Relaxed structures from a DFT study of cyclo[C(CH2)CCCCHCH] adsorbed on Ru(10-15)

They can include metastable forms and reference structures, such as a clean host or a free molecule. Learned potentials proposed many of the starting structures, and made any amorphous part.

A slab (C7H4Ru80), relaxed in rev-vdW-DF2 with the first 40 atoms held:
91
Lattice="12.5651 0 0 -1.1695 10.7792 0 0 0 22.5" pbc="T T F"
Ru 6.883 0.747 6
Ru 6.591 3.442 6
Ru 6.299 6.136 6
Ru 6.006 8.831 6
Ru 0.308 0.034 6.134
Ru 0.016 2.728 6.134
Ru -0.276 5.423 6.134
Ru -0.569 8.118 6.134
Ru 4.544 1.856 6.804
Ru 4.252 4.551 6.804
Ru 3.96 7.246 6.804
Ru 3.667 9.941 6.804
Ru 10.535 1.143 6.937
Ru 10.242 3.838 6.937
Ru 9.95 6.533 6.937
Ru 9.657 9.227 6.937
Ru 2.498 0.271 7.607
Ru 2.205 2.966 7.607
Ru 1.913 5.661 7.607
Ru 1.621 8.355 7.607
Ru 8.196 2.252 7.741
Ru 7.903 4.947 7.741
Ru 7.611 7.642 7.741
Ru 7.318 10.337 7.741
Ru 0.159 1.381 8.411
Ru -0.134 4.075 8.411
Ru -0.426 6.77 8.411
Ru -0.718 9.465 8.411
Ru 6.149 0.667 8.544
Ru 5.857 3.362 8.544
Ru 5.564 6.057 8.544
Ru 5.272 8.752 8.544
Ru 10.385 2.49 9.214
Ru 10.092 5.185 9.214
Ru 9.8 7.88 9.214
Ru 9.508 10.574 9.214
Ru 3.81 1.777 9.348
Ru 3.518 4.471 9.348
Ru 3.225 7.166 9.348
Ru 2.933 9.861 9.348
Ru 8.334 0.911 10.004
Ru 8.043 3.597 10.01
Ru 7.735 6.297 10.001
Ru 7.444 8.993 10.016
Ru 1.764 0.189 10.125
Ru 1.481 2.881 10.12
Ru 1.181 5.583 10.125
Ru 0.891 8.275 10.129
Ru 6.006 2.013 10.8
Ru 5.7 4.7 10.789
Ru 5.431 7.41 10.816
Ru 5.108 10.102 10.787
Ru 11.679 4.008 10.945
Ru 11.386 6.693 10.935
Ru 11.12 9.386 10.943
Ru 11.968 1.302 10.963
Ru 3.635 3.123 11.649
Ru 3.062 8.508 11.646
Ru 3.922 0.417 11.661
Ru 9.623 2.418 11.72
Ru 9.328 5.079 11.691
Ru 3.345 5.815 11.653
Ru 9.046 7.838 11.699
Ru 8.754 10.534 11.675
Ru 1.554 1.537 12.347
Ru 1.326 4.204 12.32
Ru 0.972 6.93 12.344
Ru 0.725 9.605 12.344
Ru 7.549 0.825 12.468
Ru 7.258 3.488 12.474
Ru 7.003 6.197 12.574
Ru 6.762 8.906 12.605
Ru 11.89 2.701 13.091
Ru 11.508 5.321 13.119
Ru 10.982 10.757 13.121
Ru 5.311 1.934 13.231
Ru 5.038 4.647 13.233
Ru 4.723 7.326 13.239
Ru 11.279 8.037 13.206
Ru 4.464 10.011 13.233
C 8.702 6.916 13.598
C 8.48 8.346 13.752
C 9.981 6.349 14.045
H 9.7 0.283 14.458
C 9.488 9.113 14.537
C 9.484 10.562 14.658
C 10.685 6.997 15.128
C 10.48 8.388 15.303
H 11.163 0.176 15.552
H 11.405 6.473 15.761
H 11.056 8.934 16.054

A slab (C7H4Ru80), relaxed in rev-vdW-DF2 with the first 40 atoms held:
91
Lattice="12.5651 0 0 -1.1695 10.7792 0 0 0 22.5" pbc="T T F"
Ru 6.883 0.747 6
Ru 6.591 3.442 6
Ru 6.299 6.136 6
Ru 6.006 8.831 6
Ru 0.308 0.034 6.134
Ru 0.016 2.728 6.134
Ru -0.276 5.423 6.134
Ru -0.569 8.118 6.134
Ru 4.544 1.856 6.804
Ru 4.252 4.551 6.804
Ru 3.96 7.246 6.804
Ru 3.667 9.941 6.804
Ru 10.535 1.143 6.937
Ru 10.242 3.838 6.937
Ru 9.95 6.533 6.937
Ru 9.657 9.227 6.937
Ru 2.498 0.271 7.607
Ru 2.205 2.966 7.607
Ru 1.913 5.661 7.607
Ru 1.621 8.355 7.607
Ru 8.196 2.252 7.741
Ru 7.903 4.947 7.741
Ru 7.611 7.642 7.741
Ru 7.318 10.337 7.741
Ru 0.159 1.381 8.411
Ru -0.134 4.075 8.411
Ru -0.426 6.77 8.411
Ru -0.718 9.465 8.411
Ru 6.149 0.667 8.544
Ru 5.857 3.362 8.544
Ru 5.564 6.057 8.544
Ru 5.272 8.752 8.544
Ru 10.385 2.49 9.214
Ru 10.092 5.185 9.214
Ru 9.8 7.88 9.214
Ru 9.508 10.574 9.214
Ru 3.81 1.777 9.348
Ru 3.518 4.471 9.348
Ru 3.225 7.166 9.348
Ru 2.933 9.861 9.348
Ru 8.349 0.894 10.016
Ru 8.053 3.6 10.007
Ru 7.753 6.287 10.014
Ru 7.45 8.987 9.996
Ru 1.766 0.197 10.117
Ru 1.481 2.888 10.108
Ru 1.188 5.581 10.116
Ru 0.89 8.275 10.114
Ru 6.009 2.026 10.795
Ru 5.702 4.706 10.785
Ru 5.424 7.416 10.804
Ru 5.098 10.113 10.78
Ru 11.676 3.984 10.941
Ru 11.401 6.7 10.945
Ru 11.104 9.376 10.938
Ru 11.969 1.285 10.951
Ru 3.922 0.424 11.648
Ru 3.644 3.138 11.646
Ru 3.353 5.807 11.633
Ru 3.043 8.521 11.633
Ru 9.626 2.393 11.743
Ru 9.354 5.082 11.726
Ru 9.086 7.722 11.742
Ru 8.752 10.503 11.764
Ru 1.617 1.573 12.319
Ru 1.277 4.226 12.322
Ru 1.043 6.894 12.318
Ru 0.726 9.649 12.315
Ru 7.528 0.839 12.472
Ru 7.263 3.529 12.468
Ru 6.974 6.252 12.528
Ru 6.606 8.934 12.587
Ru 11.896 2.655 13.094
Ru 11.622 5.324 13.088
Ru 11.033 10.739 13.119
Ru 5.308 1.956 13.226
Ru 5.032 4.648 13.232
Ru 4.66 7.326 13.236
Ru 11.383 8.037 13.171
Ru 4.407 10.042 13.236
C 8.657 8.966 13.395
C 7.901 7.793 13.805
C 9.869 9.352 14.084
C 8.245 7.17 15.06
C 10.362 8.43 15.096
C -0.787 8.415 15.328
H -0.232 9.354 15.384
H 7.572 6.43 15.498
C 9.466 7.422 15.626
H -0.377 7.604 15.934
H 9.791 6.86 16.505

A slab (C7H4Ru80), relaxed in rev-vdW-DF2 with the first 40 atoms held:
91
Lattice="12.5651 0 0 -1.1695 10.7792 0 0 0 22.5" pbc="T T F"
Ru 6.883 0.747 6
Ru 6.591 3.442 6
Ru 6.299 6.136 6
Ru 6.006 8.831 6
Ru 0.308 0.034 6.134
Ru 0.016 2.728 6.134
Ru -0.276 5.423 6.134
Ru -0.569 8.118 6.134
Ru 4.544 1.856 6.804
Ru 4.252 4.551 6.804
Ru 3.96 7.246 6.804
Ru 3.667 9.941 6.804
Ru 10.535 1.143 6.937
Ru 10.242 3.838 6.937
Ru 9.95 6.533 6.937
Ru 9.657 9.227 6.937
Ru 2.498 0.271 7.607
Ru 2.205 2.966 7.607
Ru 1.913 5.661 7.607
Ru 1.621 8.355 7.607
Ru 8.196 2.252 7.741
Ru 7.903 4.947 7.741
Ru 7.611 7.642 7.741
Ru 7.318 10.337 7.741
Ru 0.159 1.381 8.411
Ru -0.134 4.075 8.411
Ru -0.426 6.77 8.411
Ru -0.718 9.465 8.411
Ru 6.149 0.667 8.544
Ru 5.857 3.362 8.544
Ru 5.564 6.057 8.544
Ru 5.272 8.752 8.544
Ru 10.385 2.49 9.214
Ru 10.092 5.185 9.214
Ru 9.8 7.88 9.214
Ru 9.508 10.574 9.214
Ru 3.81 1.777 9.348
Ru 3.518 4.471 9.348
Ru 3.225 7.166 9.348
Ru 2.933 9.861 9.348
Ru 8.336 0.917 10.016
Ru 8.064 3.591 10.024
Ru 7.756 6.286 10.006
Ru 7.455 8.987 10.019
Ru 1.768 0.189 10.111
Ru 1.478 2.882 10.109
Ru 1.186 5.586 10.117
Ru 0.887 8.271 10.119
Ru 5.979 2.038 10.77
Ru 5.707 4.709 10.802
Ru 5.402 7.394 10.784
Ru 5.128 10.081 10.811
Ru 11.988 1.299 10.932
Ru 11.68 3.99 10.946
Ru 11.107 9.387 10.946
Ru 11.386 6.689 10.956
Ru 3.929 0.424 11.643
Ru 3.637 3.126 11.639
Ru 3.357 5.828 11.643
Ru 3.056 8.494 11.633
Ru 9.337 5.102 11.73
Ru 9.063 7.762 11.688
Ru 8.756 10.451 11.728
Ru 9.64 2.451 11.891
Ru 1.616 1.528 12.329
Ru 1.314 4.236 12.32
Ru 0.975 6.912 12.344
Ru 0.706 9.633 12.335
Ru 7.45 0.797 12.532
Ru 7.239 3.544 12.479
Ru 6.965 6.198 12.468
Ru 6.744 8.88 12.593
Ru 11.989 2.692 13.112
Ru 11.63 5.322 13.092
Ru 11.3 8.042 13.133
Ru 5.298 1.936 13.228
Ru 5.019 4.637 13.235
Ru 4.75 7.338 13.233
Ru 4.385 10.007 13.241
Ru 11.117 10.743 13.156
C 9.114 0.392 13.568
C 9.991 1.495 13.758
C 8.255 9.791 13.772
C 9.478 9.517 14.547
C 11.04 1.255 14.731
H 9.188 7.389 14.783
C 9.956 8.168 14.812
C 10.174 10.665 15.109
H 11.481 2.059 15.347
H 10.643 8.075 15.669
H 10.879 10.494 15.928

A slab (C7H4Ru80), relaxed in rev-vdW-DF2 with the first 40 atoms held:
91
Lattice="12.5651 0 0 -1.1695 10.7792 0 0 0 22.5" pbc="T T F"
Ru 6.883 0.747 6
Ru 6.591 3.442 6
Ru 6.299 6.136 6
Ru 6.006 8.831 6
Ru 0.308 0.034 6.134
Ru 0.016 2.728 6.134
Ru -0.276 5.423 6.134
Ru -0.569 8.118 6.134
Ru 4.544 1.856 6.804
Ru 4.252 4.551 6.804
Ru 3.96 7.246 6.804
Ru 3.667 9.941 6.804
Ru 10.535 1.143 6.937
Ru 10.242 3.838 6.937
Ru 9.95 6.533 6.937
Ru 9.657 9.227 6.937
Ru 2.498 0.271 7.607
Ru 2.205 2.966 7.607
Ru 1.913 5.661 7.607
Ru 1.621 8.355 7.607
Ru 8.196 2.252 7.741
Ru 7.903 4.947 7.741
Ru 7.611 7.642 7.741
Ru 7.318 10.337 7.741
Ru 0.159 1.381 8.411
Ru -0.134 4.075 8.411
Ru -0.426 6.77 8.411
Ru -0.718 9.465 8.411
Ru 6.149 0.667 8.544
Ru 5.857 3.362 8.544
Ru 5.564 6.057 8.544
Ru 5.272 8.752 8.544
Ru 10.385 2.49 9.214
Ru 10.092 5.185 9.214
Ru 9.8 7.88 9.214
Ru 9.508 10.574 9.214
Ru 3.81 1.777 9.348
Ru 3.518 4.471 9.348
Ru 3.225 7.166 9.348
Ru 2.933 9.861 9.348
Ru 8.341 0.891 9.999
Ru 8.06 3.599 10.012
Ru 7.765 6.294 10.009
Ru 7.472 8.991 10.008
Ru 1.769 0.191 10.111
Ru 1.477 2.893 10.108
Ru 1.178 5.586 10.111
Ru 0.892 8.283 10.115
Ru 6.005 2.031 10.799
Ru 5.72 4.716 10.802
Ru 5.417 7.401 10.798
Ru 5.099 10.067 10.756
Ru 11.383 6.7 10.939
Ru 11.098 9.379 10.938
Ru 11.995 1.304 10.952
Ru 11.673 3.982 10.95
Ru 3.633 3.136 11.629
Ru 3.345 5.827 11.641
Ru 3.051 8.508 11.646
Ru 3.93 0.434 11.653
Ru 9.341 5.114 11.735
Ru 9.05 7.798 11.74
Ru 9.62 2.382 11.769
Ru 8.774 10.479 11.828
Ru 1.624 1.552 12.321
Ru 1.3 4.243 12.329
Ru 0.991 6.93 12.324
Ru 0.727 9.625 12.342
Ru 7.474 0.825 12.48
Ru 7.247 3.574 12.547
Ru 6.967 6.237 12.47
Ru 6.66 8.893 12.468
Ru 12.005 2.698 13.144
Ru 11.608 5.376 13.086
Ru 11.316 8.045 13.093
Ru 11.133 10.755 13.146
Ru 5.257 1.939 13.247
Ru 4.975 4.681 13.231
Ru 4.733 7.346 13.232
Ru 4.422 10.026 13.214
C 9.976 0.911 13.53
C 8.774 1.599 13.774
C 11.131 1.139 14.347
C 8.685 2.693 14.707
C 7.386 3.376 14.747
H 6.575 2.676 15.069
C 11.068 2.269 15.236
C 9.862 3.031 15.389
H 7.343 4.291 15.351
H 11.891 2.461 15.93
H 9.87 3.882 16.076

A slab (C7H4Ru80), relaxed in rev-vdW-DF2 with the first 40 atoms held:
91
Lattice="12.5651 0 0 -1.1695 10.7792 0 0 0 22.5" pbc="T T F"
Ru 6.883 0.747 6
Ru 6.591 3.442 6
Ru 6.299 6.136 6
Ru 6.006 8.831 6
Ru 0.308 0.034 6.134
Ru 0.016 2.728 6.134
Ru -0.276 5.423 6.134
Ru -0.569 8.118 6.134
Ru 4.544 1.856 6.804
Ru 4.252 4.551 6.804
Ru 3.96 7.246 6.804
Ru 3.667 9.941 6.804
Ru 10.535 1.143 6.937
Ru 10.242 3.838 6.937
Ru 9.95 6.533 6.937
Ru 9.657 9.227 6.937
Ru 2.498 0.271 7.607
Ru 2.205 2.966 7.607
Ru 1.913 5.661 7.607
Ru 1.621 8.355 7.607
Ru 8.196 2.252 7.741
Ru 7.903 4.947 7.741
Ru 7.611 7.642 7.741
Ru 7.318 10.337 7.741
Ru 0.159 1.381 8.411
Ru -0.134 4.075 8.411
Ru -0.426 6.77 8.411
Ru -0.718 9.465 8.411
Ru 6.149 0.667 8.544
Ru 5.857 3.362 8.544
Ru 5.564 6.057 8.544
Ru 5.272 8.752 8.544
Ru 10.385 2.49 9.214
Ru 10.092 5.185 9.214
Ru 9.8 7.88 9.214
Ru 9.508 10.574 9.214
Ru 3.81 1.777 9.348
Ru 3.518 4.471 9.348
Ru 3.225 7.166 9.348
Ru 2.933 9.861 9.348
Ru 8.348 0.904 10.007
Ru 8.053 3.605 10.012
Ru 7.742 6.28 10.005
Ru 7.451 9.011 10.012
Ru 1.773 0.192 10.111
Ru 1.475 2.887 10.109
Ru 1.182 5.582 10.126
Ru 0.888 8.277 10.125
Ru 6.01 2.01 10.805
Ru 5.693 4.684 10.778
Ru 5.412 7.424 10.803
Ru 5.113 10.1 10.78
Ru 11.977 1.31 10.93
Ru 11.397 6.696 10.938
Ru 11.099 9.387 10.943
Ru 11.688 4.006 10.954
Ru 3.631 3.109 11.641
Ru 3.328 5.829 11.636
Ru 3.045 8.505 11.64
Ru 3.937 0.422 11.659
Ru 9.638 2.398 11.73
Ru 9.034 7.817 11.671
Ru 8.758 10.521 11.74
Ru 9.319 5.082 11.839
Ru 1.583 1.537 12.321
Ru 1.324 4.205 12.339
Ru 0.997 6.934 12.349
Ru 0.718 9.644 12.335
Ru 7.564 0.795 12.469
Ru 7.253 3.479 12.471
Ru 6.898 6.174 12.526
Ru 6.79 8.928 12.557
Ru 11.913 2.642 13.087
Ru 11.62 5.389 13.1
Ru 11.249 8.066 13.093
Ru 11.021 10.768 13.085
Ru 5.316 1.911 13.232
Ru 4.939 4.574 13.22
Ru 4.452 10.024 13.217
Ru 4.683 7.335 13.277
C 9.4 7.315 13.707
C 9.769 5.905 13.854
C 8.01 7.733 13.87
C 8.777 4.984 14.317
H 9.056 3.966 14.607
C 7.107 6.853 14.627
C 7.47 5.466 14.703
C 5.809 7.338 15.116
H 6.824 4.785 15.271
H 5.848 8.367 15.497
H 5.312 6.656 15.824
